Relaxed point defects in BaLaAuS3 (Pnma)

Each is one defect in a periodic cell, named by the atoms that it adds and removes. Nearby atoms may have rearranged, and its site needn't be the most stable one. Unless it was free, the lattice is the bulk crystal's, which may come from another functional.

Au in place of one S atom (Au13Ba12La12S35, charge -1), loosely relaxed in r2SCAN:
72
Lattice="-12.3529 0 0 0 0 -12.773 0 -13.3379 0" pbc="T T T"
Ba -10.522 -7.768 -12.027
Ba -10.525 -12.264 -11.946
Ba -10.591 -3.379 -11.915
Au -4.728 -10.023 -11.734
Au -4.666 -5.582 -11.728
Au -4.674 -1.116 -11.705
S -7.45 -12.307 -11.576
S -7.439 -7.744 -11.6
S -7.52 -3.348 -11.552
S -1.276 -3.318 -11.282
S -1.189 -12.204 -11.214
S -1.202 -7.785 -11.245
S -10.361 -9.98 -9.92
La -7.424 -10.018 -9.784
S -10.529 -5.634 -9.727
La -7.43 -5.576 -9.734
S -10.523 -1.139 -9.722
La -7.407 -1.129 -9.709
S -4.46 -10.024 -9.448
S -4.359 -5.558 -9.442
La -1.236 -5.542 -9.422
S -4.346 -1.119 -9.418
La -1.192 -1.071 -9.361
La -0.76 -9.955 -9.244
S -7.468 -7.784 -7.873
S -7.452 -12.267 -7.839
S -7.464 -3.357 -7.832
Au -10.417 -8.805 -7.577
S -1.394 -7.719 -7.566
S -1.334 -3.328 -7.576
S -1.269 -12.16 -7.541
Au -10.862 -5.909 -7.438
Au -10.827 -1.129 -7.43
Ba -4.357 -12.199 -7.255
Ba -4.443 -7.826 -7.29
Ba -4.408 -3.356 -7.236
Ba -8.141 -10.062 -5.618
Ba -8.058 -5.602 -5.564
Ba -7.988 -1.125 -5.527
Au -11.562 -10.046 -5.437
Au -1.552 -7.994 -5.28
Au -1.582 -3.348 -5.28
Au -1.38 -11.868 -5.215
S -11.152 -5.519 -5.148
S -11.067 -1.107 -5.135
S -5.019 -10.016 -4.988
S -4.975 -5.584 -4.962
S -4.928 -1.129 -4.954
S -8.092 -12.217 -3.372
La -11.192 -7.838 -3.447
S -8.088 -7.85 -3.401
S -8.034 -3.37 -3.363
La -11.166 -3.356 -3.336
La -11.185 -12.248 -3.246
La -4.909 -12.235 -3.071
La -4.979 -7.818 -3.087
La -4.963 -3.355 -3.061
S -1.9 -7.855 -2.99
S -1.879 -3.345 -2.987
S -1.928 -12.218 -2.946
S -11.145 -10.011 -1.454
S -11.148 -5.6 -1.503
S -11.164 -1.163 -1.426
S -4.9 -10.018 -1.263
S -4.889 -5.587 -1.256
S -4.91 -1.129 -1.235
Au -7.731 -12.257 -1.098
Au -7.708 -7.8 -1.125
Au -7.749 -3.352 -1.076
Ba -1.819 -5.6 -0.816
Ba -1.837 -1.1 -0.778
Ba -1.83 -10.02 -0.694

Au in place of one Ba atom (Au13Ba11La12S36, charge +1), loosely relaxed in r2SCAN:
72
Lattice="-12.3529 0 0 0 0 -12.773 0 -13.3379 0" pbc="T T T"
Ba -10.518 -7.809 -12.125
Ba -10.518 -3.3 -12.134
Au -4.58 -10.001 -11.673
Au -4.629 -5.559 -11.707
Au -4.584 -1.113 -11.674
S -7.442 -7.811 -11.574
S -7.443 -3.305 -11.578
S -8.382 -12.228 -11.364
S -1.225 -7.806 -11.327
S -1.228 -3.306 -11.332
S -0.705 -12.225 -11.155
Au -10.669 -12.227 -10.57
S -10.491 -5.55 -9.925
S -10.543 -9.936 -9.843
La -7.424 -5.553 -9.785
S -10.547 -1.179 -9.844
La -7.344 -9.968 -9.729
La -7.347 -1.153 -9.73
La -1.194 -5.553 -9.497
S -4.326 -10.043 -9.386
La -1.272 -9.945 -9.37
S -4.35 -5.559 -9.42
La -1.277 -1.167 -9.378
S -4.329 -1.075 -9.388
S -7.406 -12.228 -7.864
S -7.47 -7.824 -7.868
S -7.47 -3.29 -7.862
S -1.298 -12.226 -7.6
Au -10.809 -10.178 -7.559
S -1.311 -7.73 -7.614
Au -10.755 -5.56 -7.634
S -1.31 -3.374 -7.615
Au -10.809 -0.938 -7.561
Ba -4.403 -7.765 -7.216
Ba -4.404 -3.35 -7.218
Ba -4.357 -12.228 -7.138
Ba -7.948 -5.557 -5.573
Ba -7.955 -10.038 -5.499
Ba -7.954 -1.077 -5.498
Au -1.514 -12.229 -5.293
S -11.024 -10.108 -5.267
Au -1.565 -7.762 -5.322
S -11.019 -5.564 -5.345
Au -1.564 -3.353 -5.324
S -11.022 -1.011 -5.269
S -4.921 -10.025 -4.9
S -4.899 -5.558 -4.948
S -4.921 -1.089 -4.901
La -11.172 -7.786 -3.499
La -11.173 -3.334 -3.502
S -7.988 -7.76 -3.39
S -7.989 -3.352 -3.392
La -11.074 -12.229 -3.227
S -7.988 -12.225 -3.187
La -4.945 -12.227 -2.963
S -1.826 -12.227 -3.007
La -4.944 -7.777 -3.045
S -1.862 -7.797 -3.036
La -4.949 -3.336 -3.047
S -1.864 -3.33 -3.038
S -11.074 -9.889 -1.624
S -11.108 -5.56 -1.599
S -11.08 -1.23 -1.632
S -4.791 -9.997 -1.182
S -4.856 -5.556 -1.23
S -4.796 -1.116 -1.183
Au -7.654 -7.785 -1.107
Au -7.653 -3.328 -1.11
Au -8.308 -12.222 -0.89
Ba -1.778 -5.559 -0.854
Ba -1.666 -10.034 -0.839
Ba -1.67 -1.087 -0.845

Au in place of one Ba atom (Au13Ba11La12S36, charge -1), loosely relaxed in r2SCAN:
72
Lattice="-12.3529 0 0 0 0 -12.773 0 -13.3379 0" pbc="T T T"
Ba -10.547 -7.879 -11.977
Ba -10.546 -3.232 -11.977
Au -4.603 -10.016 -11.688
Au -4.64 -5.559 -11.709
Au -4.606 -1.1 -11.688
S -7.53 -12.23 -11.563
S -7.475 -7.792 -11.559
S -7.475 -3.325 -11.559
S -1.287 -12.226 -11.289
S -1.249 -7.786 -11.318
S -1.25 -3.328 -11.318
Au -11.304 -12.224 -10.327
S -10.523 -5.555 -9.851
La -7.413 -10.066 -9.784
La -7.441 -5.555 -9.751
La -7.415 -1.053 -9.785
S -10.524 -10.007 -9.689
S -10.525 -1.104 -9.688
La -1.207 -5.556 -9.455
S -4.357 -10.034 -9.394
La -1.264 -10.003 -9.431
S -4.351 -5.56 -9.421
S -4.359 -1.085 -9.393
La -1.264 -1.109 -9.43
S -7.457 -7.788 -7.871
S -7.456 -3.324 -7.868
S -7.428 -12.229 -7.844
S -1.335 -12.225 -7.589
S -1.335 -7.759 -7.62
Au -10.78 -5.553 -7.558
S -1.335 -3.352 -7.62
Au -10.845 -10.045 -7.402
Au -10.844 -1.07 -7.401
Ba -4.383 -12.226 -7.158
Ba -4.414 -7.793 -7.241
Ba -4.415 -3.323 -7.241
Ba -7.988 -10.005 -5.56
Ba -7.954 -5.555 -5.578
Ba -7.989 -1.109 -5.557
Au -1.519 -12.228 -5.282
Au -1.562 -7.76 -5.324
S -11.026 -5.56 -5.261
Au -1.563 -3.356 -5.325
S -11.056 -10.077 -5.109
S -11.056 -1.038 -5.108
S -4.907 -5.557 -4.962
S -4.937 -10.007 -4.914
S -4.937 -1.106 -4.915
S -7.988 -12.224 -3.358
La -11.151 -7.781 -3.384
S -7.986 -7.758 -3.38
S -7.986 -3.351 -3.379
La -11.152 -3.334 -3.387
La -11.027 -12.225 -3.126
La -4.945 -7.779 -3.057
La -4.948 -3.334 -3.057
La -5.006 -12.225 -2.969
S -1.818 -12.228 -2.997
S -1.855 -7.763 -3.036
S -1.856 -3.357 -3.036
S -11.077 -9.887 -1.518
S -11.09 -5.557 -1.467
S -11.077 -1.228 -1.52
S -4.802 -9.965 -1.211
S -4.852 -5.556 -1.235
S -4.802 -1.144 -1.212
Au -7.805 -12.225 -1.057
Au -7.692 -7.773 -1.089
Au -7.691 -3.34 -1.088
Ba -1.714 -10.021 -0.841
Ba -1.775 -5.559 -0.825
Ba -1.715 -1.094 -0.841

Au in place of one La atom (Au13Ba12La11S36, charge -2), loosely relaxed in r2SCAN:
72
Lattice="-12.3529 0 0 0 0 -12.773 0 -13.3379 0" pbc="T T T"
Ba -10.509 -12.187 -12.291
Ba -10.537 -7.7 -11.891
Ba -10.584 -3.341 -11.89
Au -4.589 -10.009 -11.709
Au -4.667 -5.567 -11.692
Au -4.674 -1.142 -11.696
S -7.47 -12.247 -11.456
S -7.447 -7.76 -11.473
S -7.502 -3.337 -11.476
S -1.225 -12.229 -11.378
S -1.268 -7.764 -11.312
S -1.298 -3.347 -11.306
S -10.491 -10.087 -9.929
S -10.543 -0.983 -9.854
La -7.467 -10.017 -9.679
La -7.424 -5.554 -9.651
S -10.552 -5.52 -9.671
La -7.498 -1.097 -9.649
La -1.165 -10.015 -9.481
La -1.232 -1.083 -9.464
S -4.375 -10.022 -9.416
S -4.397 -5.56 -9.399
La -1.242 -5.561 -9.414
S -4.397 -1.106 -9.406
S -7.478 -12.231 -7.754
S -7.477 -7.801 -7.783
S -7.492 -3.323 -7.757
S -1.325 -12.206 -7.676
Au -10.735 -9.662 -7.675
S -1.369 -7.801 -7.657
S -1.366 -3.306 -7.623
Au -10.822 -1.164 -7.575
Au -10.872 -5.516 -7.392
Ba -4.382 -12.219 -7.216
Ba -4.406 -7.812 -7.213
Ba -4.419 -3.329 -7.211
Ba -8.032 -5.604 -5.493
Au -1.524 -12.167 -5.38
Ba -8.092 -10.092 -5.387
S -11.078 -9.485 -5.426
Ba -8.005 -1.058 -5.392
Au -1.545 -7.847 -5.347
Au -1.585 -3.335 -5.314
S -11.046 -1.5 -5.316
S -11.103 -5.531 -5.107
S -4.949 -9.986 -4.971
S -4.953 -5.573 -4.964
S -4.902 -1.154 -4.971
Au -12.207 -0.283 -3.623
S -7.668 -12.252 -3.268
La -11.106 -7.807 -3.284
S -7.943 -7.777 -3.287
La -11.098 -3.387 -3.26
S -7.982 -3.372 -3.297
S -1.856 -12.272 -3.08
La -4.851 -12.242 -3.08
La -4.927 -7.804 -3.065
S -1.855 -7.769 -3.057
La -4.931 -3.362 -3.07
S -1.882 -3.396 -3.024
S -11.102 -5.543 -1.377
S -11.154 -1.289 -1.376
S -11.025 -9.713 -1.276
S -4.762 -10.002 -1.234
S -4.866 -5.568 -1.22
S -4.874 -1.166 -1.225
Au -7.487 -12.249 -0.983
Au -7.654 -7.784 -1
Au -7.705 -3.352 -1.006
Ba -1.67 -10.024 -0.9
Ba -1.798 -5.594 -0.817
Ba -1.804 -1.129 -0.831

Au in place of one La atom (Au13Ba12La11S36, charge -1, atomic moments summing to 0.7 μB), relaxed in r2SCAN:
72
Lattice="-12.3529 0 0 0 0 -12.773 0 -13.3379 0" pbc="T T T"
Ba -10.52 -12.172 -12.265
Ba -10.516 -7.678 -11.886
Ba -10.586 -3.298 -11.929
Au -4.58 -10.025 -11.698
Au -4.656 -5.572 -11.692
Au -4.68 -1.149 -11.689
S -7.487 -12.259 -11.458
S -7.424 -7.765 -11.484
S -7.518 -3.322 -11.481
S -1.222 -12.235 -11.374
S -1.263 -7.745 -11.302
S -1.284 -3.323 -11.325
S -10.492 -10.07 -9.908
S -10.566 -0.99 -9.805
La -7.452 -10.016 -9.687
La -7.414 -5.556 -9.656
S -10.547 -5.456 -9.708
La -7.484 -1.098 -9.635
La -1.166 -9.985 -9.482
La -1.261 -1.094 -9.467
S -4.351 -10.034 -9.408
S -4.38 -5.56 -9.401
La -1.247 -5.549 -9.41
S -4.386 -1.114 -9.403
S -7.482 -12.234 -7.755
S -7.47 -7.812 -7.79
S -7.491 -3.325 -7.758
S -1.314 -12.187 -7.654
S -1.352 -7.785 -7.657
Au -10.755 -9.72 -7.644
S -1.353 -3.299 -7.621
Au -10.868 -1.072 -7.521
Au -10.851 -5.51 -7.43
Ba -4.41 -12.238 -7.214
Ba -4.401 -7.81 -7.219
Ba -4.418 -3.345 -7.211
Ba -8.002 -5.618 -5.512
Au -1.44 -12.107 -5.369
Ba -8.078 -10.094 -5.409
S -11.107 -9.599 -5.393
Ba -7.98 -1.075 -5.395
Au -1.536 -7.842 -5.349
Au -1.572 -3.341 -5.313
S -11.026 -1.482 -5.27
S -11.091 -5.574 -5.146
S -4.911 -10.023 -4.954
S -4.938 -5.582 -4.95
S -4.884 -1.15 -4.946
Au -12.271 -0.25 -3.658
S -7.699 -12.249 -3.268
La -11.11 -7.847 -3.288
S -7.948 -7.798 -3.298
La -11.112 -3.475 -3.286
S -7.995 -3.394 -3.302
S -1.804 -12.218 -3.069
La -4.931 -7.81 -3.055
S -1.849 -7.784 -3.06
La -4.936 -3.378 -3.063
La -4.915 -12.252 -3.047
S -1.865 -3.388 -3.022
S -11.192 -1.193 -1.575
S -11.103 -5.544 -1.385
S -11.046 -9.722 -1.273
S -4.756 -10.011 -1.225
S -4.871 -5.573 -1.218
S -4.884 -1.179 -1.218
Au -7.519 -12.252 -0.983
Au -7.651 -7.794 -1.01
Au -7.717 -3.361 -1.011
Ba -1.681 -9.975 -0.848
Ba -1.803 -5.596 -0.824
Ba -1.847 -1.145 -0.807
